Relaxed structures: Fddd Ag2SeO4(001) on P-3m1 TiS2(0001)

1 cell of Ag2SeO4(001) on 3 of TiS2(0001), with [1-10] along [1-100]; the film is strained by −0.8% and −1.5% in the plane and +1.3% along its normal. The learned potential PET-MAD placed the film on the substrate, for up to three pairs of terminations. DFT then relaxed up to 6 Å on each side of the interface, with the rest of the substrate held and the rest of the film rigid, and the same atoms of each slab alone.

The interface (14 Ag, 28 O, 24 S, 7 Se and 12 Ti atoms), relaxed in r2SCAN+rVV10:
85
Lattice="0 5.9101 0 -5.1183 -2.955 0 0 0 57.6" pbc="T T F"
S -1.708 0.979 6.954
S -3.414 3.934 6.954
S -0.002 3.934 6.954
Ti -3.417 -0.013 8.365
Ti -1.711 2.942 8.365
Ti -0.005 5.897 8.365
S -3.414 1.965 9.769
S -0.002 1.965 9.769
S -1.708 4.92 9.769
S -3.412 -1.97 12.68
S -1.706 0.985 12.68
S 0 3.94 12.68
Ti -3.412 0 14.086
Ti 0 0 14.086
Ti -1.706 2.955 14.086
S -1.706 -0.985 15.493
S -3.412 1.97 15.493
S 0 1.97 15.493
S -3.412 -1.97 18.403
S -1.706 0.985 18.403
S 0 3.94 18.403
Ti -3.412 0 19.81
Ti 0 0 19.81
Ti -1.706 2.955 19.81
S -1.706 -0.985 21.217
S -3.412 1.97 21.217
S 0 1.97 21.217
S -3.405 -1.945 24.129
S -5.115 0.989 24.127
S -1.689 0.992 24.131
Ti -3.412 0.006 25.529
Ti -5.116 2.954 25.525
Ti -1.712 2.958 25.519
S -3.414 1.981 26.856
S -5.11 -0.958 26.997
S -1.675 4.925 26.968
O -2.613 0.797 29.274
O -3.331 3.47 29.292
Ag -4.812 -0.679 29.748
Ag -1.254 4.889 29.796
Se -3.001 2.119 30.186
O -4.36 1.672 31.035
O -1.686 2.537 31.11
O -4.257 -1.343 32.229
O -1.748 -0.383 32.264
Se -3.013 -0.871 33.212
Ag -1.272 1.948 33.306
Ag -4.724 2.21 33.286
O -3.457 0.408 34.183
O -2.594 3.75 34.18
O -0.897 1.886 35.563
O -0.033 5.227 35.566
Ag -3.916 0.486 36.512
Se -0.466 0.603 36.528
Ag -2.132 3.671 36.509
O -4.318 -1.853 37.49
O -1.734 0.104 37.49
O -4.318 1.101 38.803
O -1.735 3.06 38.802
Ag -2.135 0.716 39.782
Ag -3.919 3.438 39.782
Se -0.467 3.557 39.764
O -0.035 2.273 40.728
O -0.898 4.841 40.73
O -2.592 0.795 42.113
O -3.457 3.363 42.11
Ag -4.691 -0.761 43.056
Se -3.025 2.08 43.075
Ag -1.357 4.918 43.059
O -4.293 1.581 44.037
O -1.758 2.58 44.037
O -4.294 -1.372 45.349
O -1.759 -0.377 45.35
Se -3.026 -0.875 46.297
Ag -1.314 1.963 46.381
Ag -4.739 2.192 46.382
O -3.463 0.408 47.248
O -2.588 3.751 47.244
O -0.913 1.9 48.759
O -0.02 5.214 48.76
Ag -3.852 0.497 49.621
Ag -2.187 3.675 49.615
Se -0.465 0.604 49.713
O -4.287 -1.852 50.612
O -1.76 0.106 50.615

The strained slab of Fddd Ag2SeO4(001) alone (14 Ag, 28 O and 7 Se atoms), relaxed in r2SCAN+rVV10:
49
Lattice="0 5.9101 0 -5.1183 -2.955 0 0 0 35.84" pbc="T T F"
O -2.56 0.724 7.115
O -3.511 3.292 7.08
Se -3.019 2.027 8.011
Ag -4.64 -0.928 8.133
Ag -1.357 4.985 8.149
O -1.726 2.566 8.935
O -4.283 1.523 8.989
O -4.299 -1.379 10.464
O -1.751 -0.374 10.455
Ag -1.385 2.021 11.325
Ag -4.666 2.149 11.341
Se -3.023 -0.873 11.399
O -3.451 0.411 12.345
O -2.587 3.753 12.342
O -0.891 1.888 13.725
O -0.027 5.23 13.728
Ag -3.91 0.488 14.674
Se -0.46 0.605 14.69
Ag -2.126 3.674 14.671
O -4.311 -1.85 15.652
O -1.727 0.106 15.652
O -4.311 1.103 16.965
O -1.728 3.063 16.964
Ag -2.128 0.719 17.944
Ag -3.913 3.441 17.944
Se -0.461 3.56 17.927
O -0.028 2.275 18.89
O -0.892 4.843 18.892
O -2.586 0.797 20.275
O -3.45 3.366 20.272
Ag -4.685 -0.759 21.218
Se -3.019 2.082 21.237
Ag -1.351 4.92 21.221
O -4.286 1.584 22.199
O -1.752 2.582 22.199
O -4.287 -1.37 23.512
O -1.752 -0.374 23.512
Se -3.02 -0.873 24.46
Ag -1.307 1.966 24.543
Ag -4.733 2.194 24.544
O -3.457 0.41 25.41
O -2.581 3.753 25.406
O -0.906 1.903 26.922
O -0.013 5.216 26.923
Ag -3.845 0.5 27.783
Ag -2.18 3.677 27.777
Se -0.458 0.606 27.875
O -4.28 -1.85 28.774
O -1.754 0.108 28.777
